Relaxed structures: Pnma CaTiO3(001) on Fddd Sc2Se3(001)

2 cells of CaTiO3(001) on 2 of Sc2Se3(001), with [010] along [100]; the film is strained by +0.9% and −0.4% in the plane and +0.0% along its normal. The learned potential PET-MAD placed the film on the substrate, for up to three pairs of terminations. DFT then relaxed up to 6 Å on each side of the interface, with the rest of the substrate held and the rest of the film rigid, and the same atoms of each slab alone.

The interface (28 Ca, 84 O, 32 Sc, 48 Se and 28 Ti atoms), relaxed in r2SCAN+rVV10:
220
Lattice="-4.448 6.2713 0 -8.8421 -6.2713 0 0 0 53.76" pbc="T T F"
Se -8.993 -1.657 6.557
Se -2.348 -1.657 6.557
Se -10.946 1.654 6.559
Se -4.301 1.654 6.559
Sc -4.424 -3.13 6.93
Sc -2.227 3.141 6.93
Sc -7.746 -3.133 8.415
Sc -9.968 0.005 8.425
Sc -3.323 0.005 8.425
Sc -5.549 3.138 8.415
Se -12.201 -1.516 8.568
Se -5.556 -1.516 8.568
Se -7.738 1.521 8.565
Se -1.093 1.521 8.565
Se -6.617 -4.666 10.375
Se -8.868 -1.605 10.375
Se -4.42 1.606 10.375
Se -6.671 4.666 10.375
Sc -4.422 -3.135 10.468
Sc -2.225 3.136 10.468
Se -9.957 -4.668 12.347
Sc -7.744 -3.136 12.323
Se -5.53 -1.603 12.347
Se -7.76 1.603 12.347
Sc -5.547 3.136 12.323
Se -3.333 4.668 12.347
Se -6.643 -4.688 14.233
Se -8.845 -1.583 14.233
Sc -6.645 0 14.206
Sc 0 0 14.206
Se -4.446 1.583 14.233
Se -6.648 4.688 14.233
Sc -4.421 -3.136 14.261
Sc -2.224 3.136 14.261
Se -9.921 -4.718 16.12
Sc -7.744 -3.136 16.144
Se -5.566 -1.554 16.12
Se -7.724 1.554 16.12
Sc -5.547 3.136 16.144
Se -3.369 4.718 16.12
Se -6.664 -4.689 18.098
Se -8.823 -1.582 18.098
Sc -6.645 0 18.074
Sc 0 0 18.074
Se -4.467 1.582 18.098
Se -6.626 4.689 18.098
Sc -7.744 -3.136 20.011
Se -5.544 -1.552 19.984
Sc -9.968 0 19.957
Sc -3.323 0 19.957
Se -7.746 1.552 19.984
Se -1.101 1.552 19.984
Sc -5.547 3.136 20.011
Se -3.347 4.719 19.984
Se -8.858 -1.532 21.871
Se -2.213 -1.532 21.871
Sc -6.645 0 21.895
Sc 0 0 21.895
Se -11.077 1.532 21.871
Se -4.432 1.532 21.871
Se -12.171 -1.521 23.843
Se -5.516 -1.537 23.837
Sc -9.969 0.003 23.782
Sc -3.322 -0.003 23.782
Se -7.779 1.543 23.834
Se -1.118 1.521 23.841
Se -8.817 -1.647 25.627
Se -4.478 1.645 25.627
Se -6.626 -4.685 25.724
Sc -6.654 0.004 25.734
Sc -2.225 3.127 25.711
Se -6.659 4.69 25.724
Sc -8.838 -6.268 25.782
Sc -4.418 -3.133 25.759
Sc -9.934 -0.095 27.401
Sc -3.4 0.063 27.401
Se -12.127 -1.585 27.608
Se -5.522 -1.53 27.607
Se -7.78 1.546 27.613
Se -1.154 1.572 27.614
O -9.821 -0.039 29.32
O -3.306 0.143 29.321
O -7.69 -2.962 29.381
O -5.358 3.119 29.381
Ca -5.576 -3.918 29.947
Ca -5.566 5.431 29.949
O -3.534 -2.501 30.08
O -12.396 0.617 30.073
Ti -8.819 -3.918 30.285
Ca -7.739 -0.79 30.261
Ti -6.634 2.371 30.285
Ca -3.322 2.358 30.26
Ti -4.485 -0.887 30.423
Ti -11.184 -0.811 30.422
O -10.255 -2.552 30.496
O -5.824 0.563 30.491
O -5.84 -2.04 31.295
O -1.444 1.047 31.312
O -8.352 1.419 31.311
O -3.877 4.562 31.295
O -8.082 -3.608 31.957
O -3.672 -0.496 31.968
O -10.547 -0.17 31.966
O -6.097 2.962 31.957
O -8.012 -0.967 32.562
O -3.582 2.159 32.562
Ca -8.105 -5.711 32.915
Ti -6.782 -2.481 32.947
Ti -8.968 0.674 32.903
Ti -2.352 0.714 32.903
Ca -8.09 3.64 32.914
Ti -4.605 3.819 32.945
Ca -9.932 -2.344 32.989
Ca -5.518 0.801 32.989
O -5.627 -3.98 33.299
O -5.639 5.404 33.298
O -10.095 -4.467 34.032
O -11.998 -1.808 34.033
O -5.695 -1.326 34.033
O -7.575 1.349 34.031
O -7.889 -2.875 34.521
O -9.775 -0.234 34.525
O -3.475 0.252 34.527
O -5.344 2.905 34.519
O -12.252 0.729 35.206
O -7.831 3.865 35.206
Ti -9.003 -4.034 35.609
Ti -11.227 -0.898 35.608
Ti -4.582 -0.899 35.609
Ca -7.733 -0.773 35.565
Ti -6.806 2.238 35.608
Ca -3.312 2.363 35.565
Ca -10.302 2.112 35.653
Ca -5.88 5.248 35.653
O -10.201 -2.527 36.008
O -5.78 0.609 36.008
O -5.691 -2.057 36.728
O -1.27 1.079 36.728
O -8.262 1.576 36.729
O -3.841 4.711 36.729
O -7.897 -3.625 37.168
O -3.476 -0.489 37.168
O -10.47 0.009 37.166
O -6.048 3.144 37.166
O -7.991 -0.96 37.888
O -3.57 2.176 37.888
Ca -12.51 0.544 38.245
Ca -8.089 3.68 38.245
Ti -6.792 -2.466 38.29
Ca -9.941 -2.342 38.332
Ti -9.015 0.67 38.29
Ti -2.371 0.67 38.29
Ca -5.52 0.794 38.332
Ti -4.594 3.806 38.29
O -10.041 2.298 38.691
O -5.62 5.434 38.691
O -10.107 -4.444 39.411
O -11.98 -1.805 39.41
O -5.686 -1.308 39.411
O -7.559 1.33 39.41
O -7.897 -2.877 39.848
O -9.774 -0.238 39.845
O -3.476 0.259 39.848
O -5.353 2.898 39.845
O -12.252 0.729 40.567
O -7.831 3.865 40.567
Ca -7.733 -0.773 40.926
Ca -3.312 2.363 40.926
Ti -9.003 -4.034 40.97
Ti -11.227 -0.898 40.969
Ti -4.582 -0.899 40.97
Ca -10.302 2.112 41.014
Ti -6.806 2.238 40.969
Ca -5.88 5.248 41.014
O -10.201 -2.527 41.37
O -5.78 0.609 41.37
O -5.691 -2.057 42.089
O -1.27 1.079 42.089
O -8.262 1.576 42.09
O -3.841 4.711 42.09
O -7.897 -3.625 42.53
O -3.476 -0.489 42.53
O -10.472 0.01 42.529
O -6.051 3.145 42.529
O -7.995 -0.965 43.275
O -3.574 2.171 43.275
Ca -12.53 0.534 43.601
Ca -8.109 3.67 43.601
Ti -6.85 -2.503 43.674
Ca -9.954 -2.35 43.652
Ti -9.077 0.638 43.679
Ti -2.429 0.633 43.674
Ca -5.533 0.786 43.652
Ti -4.656 3.774 43.679
O -10.011 2.319 44.04
O -5.59 5.455 44.04
O -9.989 -4.434 44.671
O -11.93 -1.697 44.671
O -5.568 -1.298 44.671
O -7.509 1.439 44.671
O -7.775 -2.921 45.24
O -9.771 -0.108 45.239
O -3.354 0.215 45.24
O -5.35 3.027 45.239
Ti -9.245 -4.149 46.296
Ti -11.417 -1.09 46.298
Ti -4.824 -1.014 46.296
O -12.203 0.766 46.273
Ti -6.996 2.046 46.298
Ca -10.278 2.135 46.323
O -7.782 3.902 46.273
Ca -5.857 5.271 46.323
Ca -8.021 -0.98 46.526
Ca -3.6 2.156 46.526
O -9.967 -2.36 46.726
O -5.546 0.776 46.726
O -5.974 -1.96 47.23
O -1.553 1.175 47.23
O -8.271 1.277 47.231
O -3.85 4.412 47.231

The strained slab of Pnma CaTiO3(001) alone (28 Ca, 84 O and 28 Ti atoms), relaxed in r2SCAN+rVV10:
140
Lattice="-4.448 6.2713 0 -8.8421 -6.2713 0 0 0 32" pbc="T T F"
O -7.642 -2.992 7.06
O -9.794 0.041 7.059
O -3.221 0.143 7.06
O -5.374 3.177 7.06
O -12.515 0.544 7.585
O -8.095 3.679 7.585
Ca -10.044 2.297 7.769
Ca -5.623 5.433 7.768
Ti -8.786 -3.937 7.998
O -10.267 -2.574 8.032
Ca -7.782 -0.811 7.978
Ti -4.365 -0.801 7.999
Ti -11.064 -0.727 7.998
O -5.845 0.562 8.033
Ca -3.362 2.325 7.977
Ti -6.643 2.409 7.999
O -5.838 -2.02 9.041
O -1.417 1.115 9.041
O -8.28 1.421 9.04
O -3.859 4.557 9.04
O -8.038 -3.648 9.622
O -3.617 -0.512 9.622
O -10.544 -0.117 9.622
O -6.123 3.019 9.623
O -8.042 -0.998 10.26
O -3.621 2.138 10.259
Ti -6.761 -2.432 10.619
Ca -12.527 0.537 10.635
Ti -8.98 0.695 10.621
Ti -2.34 0.703 10.619
Ca -8.106 3.673 10.635
Ti -4.558 3.831 10.621
Ca -9.943 -2.343 10.685
Ca -5.521 0.793 10.686
O -10.056 2.287 11.004
O -5.635 5.423 11.004
O -10.117 -4.453 11.744
O -11.99 -1.813 11.744
O -5.696 -1.317 11.744
O -7.569 1.322 11.744
O -7.902 -2.889 12.217
O -9.781 -0.238 12.215
O -3.481 0.247 12.217
O -5.36 2.897 12.215
O -12.25 0.73 12.913
O -7.829 3.866 12.913
Ti -9.001 -4.033 13.315
Ti -11.225 -0.897 13.315
Ti -4.58 -0.897 13.315
Ca -7.731 -0.771 13.272
Ti -6.803 2.239 13.315
Ca -3.31 2.364 13.272
Ca -10.299 2.114 13.36
Ca -5.878 5.25 13.36
O -10.199 -2.525 13.715
O -5.778 0.611 13.715
O -5.689 -2.055 14.435
O -1.268 1.08 14.435
O -8.26 1.577 14.436
O -3.839 4.713 14.436
O -7.895 -3.624 14.875
O -3.474 -0.488 14.875
O -10.467 0.01 14.872
O -6.046 3.146 14.872
O -7.988 -0.958 15.595
O -3.567 2.177 15.595
Ti -6.79 -2.464 15.996
Ca -9.939 -2.341 16.039
Ca -12.508 0.546 15.952
Ti -9.013 0.672 15.997
Ti -2.369 0.671 15.996
Ca -5.518 0.795 16.039
Ca -8.087 3.681 15.952
Ti -4.592 3.808 15.997
O -10.039 2.299 16.397
O -5.618 5.435 16.397
O -10.104 -4.442 17.117
O -11.978 -1.804 17.117
O -5.683 -1.307 17.117
O -7.556 1.332 17.117
O -7.895 -2.875 17.555
O -9.771 -0.236 17.552
O -3.474 0.26 17.555
O -5.35 2.9 17.552
O -12.25 0.73 18.274
O -7.829 3.866 18.274
Ca -7.731 -0.771 18.633
Ca -3.31 2.364 18.633
Ti -9.001 -4.033 18.677
Ti -11.225 -0.897 18.676
Ti -4.58 -0.897 18.677
Ca -10.299 2.114 18.721
Ti -6.803 2.239 18.676
Ca -5.878 5.25 18.721
O -10.199 -2.525 19.076
O -5.778 0.611 19.076
O -5.689 -2.055 19.796
O -1.268 1.08 19.796
O -8.26 1.577 19.797
O -3.839 4.713 19.797
O -7.895 -3.623 20.237
O -3.474 -0.488 20.237
O -10.469 0.011 20.236
O -6.048 3.147 20.236
O -7.993 -0.963 20.981
O -3.572 2.172 20.981
Ca -12.528 0.536 21.308
Ca -8.107 3.672 21.308
Ti -6.848 -2.502 21.381
Ca -9.952 -2.348 21.359
Ti -9.075 0.64 21.386
Ti -2.427 0.634 21.381
Ca -5.531 0.787 21.359
Ti -4.654 3.775 21.386
O -10.009 2.321 21.747
O -5.588 5.457 21.747
O -9.987 -4.432 22.378
O -11.928 -1.695 22.378
O -5.566 -1.297 22.378
O -7.507 1.44 22.378
O -7.773 -2.919 22.947
O -9.769 -0.107 22.946
O -3.352 0.217 22.947
O -5.348 3.029 22.946
Ti -9.243 -4.148 24.003
Ti -11.415 -1.088 24.005
Ti -4.822 -1.012 24.003
O -12.201 0.768 23.98
Ti -6.994 2.047 24.005
Ca -10.276 2.136 24.029
O -7.78 3.903 23.98
Ca -5.855 5.272 24.029
Ca -8.019 -0.978 24.233
Ca -3.598 2.157 24.233
O -9.965 -2.359 24.433
O -5.544 0.777 24.433
O -5.971 -1.959 24.936
O -1.55 1.177 24.936
O -8.268 1.278 24.938
O -3.847 4.414 24.938
